Relaxed structures from a DFT study of S on Ge's site in Ge (Fd-3m)

They can include metastable forms and reference structures, such as a clean host or a free molecule. Learned potentials proposed many of the starting structures, and made any amorphous part.

A periodic cell (Ge215S, charge +2), relaxed in HSE06:
216
Lattice="-16.9712 0.0001 0 -0.0001 16.9732 0 0 0 -16.9735" pbc="T T T"
Ge -16.262 0.714 -16.264
Ge -10.611 0.704 -16.266
Ge -4.953 0.711 -16.266
Ge -13.433 3.533 -16.266
Ge -7.775 3.54 -16.266
Ge -2.124 3.53 -16.264
Ge -16.261 6.336 -16.263
Ge -10.603 6.362 -16.266
Ge -4.944 6.371 -16.254
Ge -13.407 9.191 -16.263
Ge -7.785 9.192 -16.264
Ge -10.6 12.025 -16.264
Ge -4.979 12.026 -16.263
Ge -13.442 14.846 -16.254
Ge -7.782 14.855 -16.266
Ge -2.125 14.881 -16.263
Ge -2.159 9.157 -16.229
Ge -16.227 12.06 -16.229
Ge -12.019 2.121 -14.851
Ge -6.366 2.123 -14.851
Ge -9.192 4.948 -14.851
Ge -3.535 4.945 -14.853
Ge -6.369 7.78 -14.853
Ge -12.016 13.437 -14.853
Ge -14.85 16.272 -14.853
Ge -9.194 16.269 -14.851
Ge -0.707 2.122 -14.849
Ge -14.839 4.939 -14.842
Ge -12.01 7.769 -14.842
Ge -0.664 7.773 -14.846
Ge -14.843 10.565 -14.846
Ge -9.193 10.608 -14.849
Ge -3.542 10.652 -14.846
Ge -6.376 13.448 -14.842
Ge -0.75 13.444 -14.846
Ge -3.546 16.278 -14.842
Ge -13.433 0.709 -13.435
Ge -7.78 0.709 -13.436
Ge -2.121 0.711 -13.435
Ge -16.264 3.533 -13.435
Ge -10.605 3.535 -13.436
Ge -4.952 3.535 -13.435
Ge -13.431 6.361 -13.433
Ge -7.78 6.363 -13.435
Ge -2.134 6.371 -13.444
Ge -16.261 9.191 -13.409
Ge -10.604 9.194 -13.435
Ge -4.944 9.181 -13.444
Ge -13.442 12.036 -13.444
Ge -7.782 12.023 -13.435
Ge -2.124 12.026 -13.409
Ge -16.251 14.846 -13.444
Ge -10.606 14.854 -13.435
Ge -4.954 14.856 -13.433
Ge -14.849 2.121 -12.021
Ge -9.193 2.122 -12.022
Ge -3.536 2.123 -12.021
Ge -12.018 4.947 -12.02
Ge -6.365 4.949 -12.022
Ge -0.703 4.957 -12.029
Ge -14.839 7.769 -12.012
Ge -9.192 7.779 -12.021
Ge -3.535 7.78 -12.018
Ge -12.027 10.604 -12.029
Ge -6.358 10.613 -12.029
Ge -0.707 10.608 -12.007
Ge -14.85 13.437 -12.018
Ge -9.194 13.438 -12.021
Ge -3.546 13.448 -12.012
Ge -12.02 16.268 -12.022
Ge -6.368 16.27 -12.019
Ge -0.711 16.26 -12.029
Ge -16.263 0.704 -10.612
Ge -10.606 0.708 -10.608
Ge -4.951 0.709 -10.607
Ge -13.434 3.535 -10.607
Ge -7.779 3.535 -10.608
Ge -2.122 3.54 -10.612
Ge -16.264 6.362 -10.605
Ge -10.605 6.364 -10.607
Ge -4.953 6.362 -10.607
Ge -13.433 9.194 -10.605
Ge -7.775 9.193 -10.612
Ge -2.124 9.192 -10.602
Ge -16.262 12.025 -10.602
Ge -10.611 12.024 -10.612
Ge -4.953 12.023 -10.605
Ge -13.433 14.854 -10.607
Ge -7.78 14.853 -10.607
Ge -2.121 14.855 -10.605
Ge -12.02 2.122 -9.194
Ge -6.366 2.122 -9.194
Ge -0.707 2.122 -9.194
Ge -14.849 4.948 -9.193
Ge -9.193 4.949 -9.194
Ge -3.536 4.948 -9.195
Ge -12.019 7.779 -9.193
Ge -6.367 7.779 -9.195
Ge -0.707 7.776 -9.194
Ge -14.847 10.608 -9.194
Ge -9.193 10.608 -9.194
Ge -3.539 10.608 -9.194
Ge -12.019 13.438 -9.195
Ge -6.367 13.438 -9.193
Ge -0.707 13.44 -9.194
Ge -14.849 16.269 -9.195
Ge -9.193 16.268 -9.194
Ge -3.536 16.269 -9.193
Ge -13.434 0.709 -7.781
Ge -7.779 0.708 -7.781
Ge -2.122 0.704 -7.776
Ge -16.263 3.54 -7.776
Ge -10.606 3.535 -7.781
Ge -4.951 3.535 -7.781
Ge -13.433 6.363 -7.781
Ge -7.78 6.364 -7.781
Ge -2.121 6.362 -7.783
Ge -16.262 9.192 -7.786
Ge -10.611 9.193 -7.776
Ge -4.953 9.194 -7.783
Ge -13.433 12.023 -7.783
Ge -7.775 12.024 -7.776
Ge -2.124 12.025 -7.786
Ge -16.264 14.855 -7.783
Ge -10.605 14.853 -7.781
Ge -4.953 14.854 -7.781
Ge -14.849 2.123 -6.368
Ge -9.193 2.122 -6.367
Ge -3.536 2.121 -6.368
Ge -12.02 4.949 -6.367
Ge -6.368 4.947 -6.369
Ge -0.711 4.957 -6.359
Ge -14.85 7.78 -6.371
Ge -9.194 7.779 -6.368
Ge -3.546 7.769 -6.377
Ge -12.027 10.613 -6.359
Ge -6.358 10.604 -6.359
Ge -0.707 10.608 -6.381
Ge -14.839 13.448 -6.377
Ge -9.192 13.438 -6.368
Ge -3.535 13.437 -6.371
Ge -12.018 16.27 -6.369
Ge -6.366 16.268 -6.367
Ge -0.703 16.26 -6.359
Ge -16.264 0.711 -4.954
Ge -10.605 0.709 -4.952
Ge -4.953 0.709 -4.953
Ge -13.433 3.535 -4.953
Ge -7.78 3.535 -4.952
Ge -2.121 3.533 -4.954
Ge -10.606 6.363 -4.953
Ge -4.954 6.361 -4.955
Ge -7.782 9.194 -4.954
Ge -2.125 9.191 -4.98
Ge -16.261 12.026 -4.98
Ge -10.603 12.023 -4.954
Ge -13.431 14.856 -4.955
Ge -7.78 14.854 -4.953
Ge -16.251 6.371 -4.945
Ge -13.442 9.181 -4.945
Ge -4.944 12.035 -4.945
Ge -2.134 14.846 -4.945
Ge -12.019 2.123 -3.537
Ge -6.366 2.121 -3.537
Ge -0.707 2.122 -3.539
Ge -14.85 4.945 -3.536
Ge -9.194 4.948 -3.537
Ge -3.546 4.939 -3.547
Ge -12.016 7.78 -3.536
Ge -6.376 7.769 -3.547
Ge -0.75 7.773 -3.543
Ge -9.193 10.609 -3.539
Ge -3.542 10.565 -3.543
Ge -14.843 10.652 -3.543
Ge -12.01 13.448 -3.547
Ge -6.37 13.437 -3.536
Ge -0.664 13.444 -3.543
Ge -14.839 16.278 -3.547
Ge -9.192 16.269 -3.537
Ge -3.535 16.272 -3.536
Ge -16.227 9.157 -2.159
Ge -2.159 12.06 -2.159
Ge -13.432 0.711 -2.122
Ge -7.775 0.704 -2.123
Ge -2.124 0.714 -2.124
Ge -16.262 3.53 -2.124
Ge -10.611 3.54 -2.123
Ge -4.953 3.533 -2.122
Ge -2.124 6.336 -2.125
Ge -13.442 6.371 -2.134
Ge -7.782 6.362 -2.122
Ge -10.6 9.192 -2.124
Ge -4.979 9.191 -2.125
Ge -13.407 12.026 -2.125
Ge -7.785 12.025 -2.124
Ge -4.944 14.846 -2.134
Ge -16.261 14.881 -2.125
Ge -10.604 14.855 -2.122
Ge -3.542 7.773 -0.751
Ge -14.843 13.444 -0.751
Ge -14.847 2.122 -0.707
Ge -9.193 2.122 -0.707
Ge -3.539 2.122 -0.707
Ge -0.707 4.935 -0.707
Ge -12.027 4.957 -0.703
Ge -6.358 4.957 -0.712
Ge -14.843 7.773 -0.664
Ge -9.193 7.776 -0.707
Ge -12.005 10.609 -0.707
Ge -6.38 10.608 -0.707
S -0.707 10.608 -0.708
Ge -9.193 13.44 -0.707
Ge -3.542 13.444 -0.664
Ge -12.027 16.26 -0.712
Ge -6.358 16.26 -0.703
Ge -0.707 16.282 -0.707

A periodic cell (Ge215S, charge +1, net moment 1 μB), relaxed in HSE06:
216
Lattice="-16.9712 0.0001 0 -0.0001 16.9732 0 0 0 -16.9735" pbc="T T T"
Ge -16.258 0.716 -16.269
Ge -10.604 0.71 -16.271
Ge -4.948 0.714 -16.27
Ge -13.429 3.538 -16.27
Ge -7.773 3.542 -16.27
Ge -2.119 3.536 -16.269
Ge -16.258 6.351 -16.269
Ge -10.601 6.367 -16.27
Ge -4.942 6.373 -16.264
Ge -13.413 9.196 -16.269
Ge -7.779 9.196 -16.269
Ge -10.599 12.029 -16.269
Ge -4.964 12.029 -16.269
Ge -13.435 14.852 -16.264
Ge -7.776 14.858 -16.27
Ge -2.119 14.874 -16.269
Ge -2.158 9.157 -16.227
Ge -16.219 12.068 -16.228
Ge -12.015 2.125 -14.856
Ge -6.361 2.127 -14.856
Ge -0.703 2.126 -14.854
Ge -9.187 4.953 -14.856
Ge -3.531 4.953 -14.857
Ge -6.362 7.784 -14.857
Ge -9.189 10.613 -14.854
Ge -12.016 13.441 -14.857
Ge -0.731 13.447 -14.85
Ge -14.846 16.272 -14.857
Ge -9.19 16.272 -14.856
Ge -14.839 4.948 -14.85
Ge -12.009 7.778 -14.85
Ge -0.675 7.777 -14.849
Ge -14.839 10.585 -14.85
Ge -3.538 10.64 -14.85
Ge -6.367 13.448 -14.85
Ge -3.538 16.278 -14.85
Ge -13.43 0.712 -13.44
Ge -7.775 0.713 -13.441
Ge -2.117 0.714 -13.439
Ge -16.26 3.538 -13.439
Ge -10.602 3.54 -13.441
Ge -4.947 3.54 -13.44
Ge -13.429 6.367 -13.439
Ge -7.775 6.368 -13.44
Ge -2.124 6.372 -13.444
Ge -16.258 9.196 -13.423
Ge -10.6 9.198 -13.439
Ge -4.943 9.192 -13.445
Ge -13.434 12.033 -13.445
Ge -7.777 12.027 -13.439
Ge -2.119 12.029 -13.423
Ge -16.254 14.853 -13.445
Ge -10.603 14.857 -13.44
Ge -4.948 14.859 -13.439
Ge -14.845 2.125 -12.026
Ge -9.188 2.126 -12.026
Ge -3.532 2.127 -12.026
Ge -12.015 4.953 -12.025
Ge -6.36 4.955 -12.027
Ge -0.7 4.957 -12.029
Ge -14.839 7.777 -12.019
Ge -9.187 7.784 -12.025
Ge -3.531 7.785 -12.026
Ge -12.019 10.611 -12.029
Ge -6.358 10.615 -12.029
Ge -0.703 10.613 -12.016
Ge -14.846 13.441 -12.026
Ge -9.19 13.442 -12.026
Ge -3.538 13.448 -12.019
Ge -12.017 16.271 -12.027
Ge -6.362 16.273 -12.025
Ge -0.705 16.268 -12.029
Ge -16.26 0.71 -10.614
Ge -10.602 0.712 -10.612
Ge -4.946 0.713 -10.612
Ge -13.431 3.54 -10.612
Ge -7.774 3.54 -10.612
Ge -2.117 3.542 -10.614
Ge -16.26 6.367 -10.61
Ge -10.602 6.369 -10.612
Ge -4.947 6.368 -10.613
Ge -13.429 9.198 -10.61
Ge -7.773 9.198 -10.614
Ge -2.119 9.196 -10.609
Ge -16.258 12.029 -10.608
Ge -10.604 12.027 -10.614
Ge -4.948 12.027 -10.61
Ge -13.43 14.857 -10.613
Ge -7.775 14.857 -10.612
Ge -2.117 14.859 -10.61
Ge -12.016 2.126 -9.198
Ge -6.361 2.126 -9.198
Ge -0.703 2.126 -9.199
Ge -14.845 4.953 -9.197
Ge -9.188 4.954 -9.198
Ge -3.532 4.954 -9.199
Ge -12.015 7.784 -9.197
Ge -6.361 7.783 -9.199
Ge -0.703 7.781 -9.198
Ge -14.843 10.613 -9.198
Ge -9.189 10.613 -9.199
Ge -3.534 10.613 -9.198
Ge -12.016 13.442 -9.199
Ge -6.362 13.442 -9.197
Ge -0.703 13.444 -9.198
Ge -14.845 16.272 -9.199
Ge -9.188 16.271 -9.198
Ge -3.532 16.272 -9.197
Ge -13.431 0.713 -7.785
Ge -7.774 0.712 -7.784
Ge -2.117 0.711 -7.783
Ge -16.26 3.542 -7.782
Ge -10.602 3.54 -7.784
Ge -4.946 3.54 -7.785
Ge -13.43 6.368 -7.784
Ge -7.775 6.369 -7.785
Ge -2.117 6.367 -7.786
Ge -16.258 9.196 -7.788
Ge -10.604 9.198 -7.782
Ge -4.948 9.198 -7.786
Ge -13.429 12.027 -7.786
Ge -7.773 12.027 -7.783
Ge -2.119 12.029 -7.788
Ge -16.26 14.858 -7.786
Ge -10.602 14.856 -7.785
Ge -4.947 14.857 -7.784
Ge -14.845 2.127 -6.371
Ge -9.188 2.126 -6.37
Ge -3.532 2.125 -6.371
Ge -12.017 4.955 -6.37
Ge -6.362 4.953 -6.372
Ge -0.705 4.957 -6.367
Ge -14.846 7.784 -6.372
Ge -9.189 7.783 -6.371
Ge -3.538 7.777 -6.377
Ge -12.019 10.615 -6.367
Ge -6.358 10.611 -6.368
Ge -0.703 10.612 -6.38
Ge -14.839 13.448 -6.376
Ge -9.188 13.442 -6.371
Ge -3.531 13.441 -6.371
Ge -12.015 16.273 -6.372
Ge -6.36 16.271 -6.37
Ge -0.701 16.269 -6.368
Ge -16.26 0.714 -4.957
Ge -10.602 0.713 -4.955
Ge -4.947 0.712 -4.956
Ge -13.43 3.54 -4.956
Ge -7.775 3.54 -4.955
Ge -2.117 3.538 -4.957
Ge -16.253 6.373 -4.952
Ge -10.602 6.368 -4.956
Ge -4.948 6.367 -4.958
Ge -13.434 9.192 -4.952
Ge -7.776 9.198 -4.957
Ge -2.119 9.197 -4.973
Ge -16.259 12.029 -4.973
Ge -10.601 12.027 -4.957
Ge -4.943 12.034 -4.952
Ge -13.429 14.859 -4.957
Ge -7.775 14.857 -4.956
Ge -2.124 14.853 -4.953
Ge -12.015 2.127 -3.541
Ge -6.361 2.125 -3.541
Ge -0.703 2.126 -3.543
Ge -3.538 4.947 -3.547
Ge -14.846 4.953 -3.54
Ge -9.19 4.953 -3.541
Ge -12.015 7.785 -3.54
Ge -6.367 7.777 -3.547
Ge -0.73 7.778 -3.546
Ge -14.839 10.64 -3.547
Ge -9.189 10.613 -3.543
Ge -3.538 10.586 -3.547
Ge -12.009 13.448 -3.547
Ge -6.362 13.441 -3.54
Ge -0.676 13.448 -3.547
Ge -14.839 16.278 -3.547
Ge -9.187 16.272 -3.541
Ge -3.531 16.272 -3.54
Ge -16.217 9.156 -2.168
Ge -2.16 12.07 -2.168
Ge -13.429 0.714 -2.126
Ge -7.773 0.711 -2.126
Ge -2.119 0.716 -2.128
Ge -16.258 3.536 -2.128
Ge -10.604 3.542 -2.126
Ge -4.948 3.538 -2.126
Ge -13.434 6.372 -2.133
Ge -7.777 6.367 -2.126
Ge -2.119 6.351 -2.128
Ge -10.599 9.196 -2.128
Ge -4.964 9.197 -2.128
Ge -13.413 12.029 -2.128
Ge -7.779 12.029 -2.128
Ge -16.259 14.874 -2.128
Ge -10.6 14.859 -2.126
Ge -4.944 14.854 -2.133
Ge -14.843 2.126 -0.712
Ge -9.188 2.126 -0.712
Ge -3.534 2.126 -0.711
Ge -0.703 4.944 -0.712
Ge -12.019 4.957 -0.709
Ge -6.358 4.957 -0.714
Ge -14.839 7.777 -0.684
Ge -9.189 7.781 -0.712
Ge -3.537 7.779 -0.739
Ge -12.006 10.613 -0.711
Ge -6.371 10.613 -0.712
S -0.703 10.613 -0.711
Ge -14.84 13.447 -0.739
Ge -9.188 13.444 -0.712
Ge -3.538 13.448 -0.685
Ge -12.019 16.268 -0.714
Ge -6.358 16.269 -0.71
Ge -0.703 16.281 -0.711
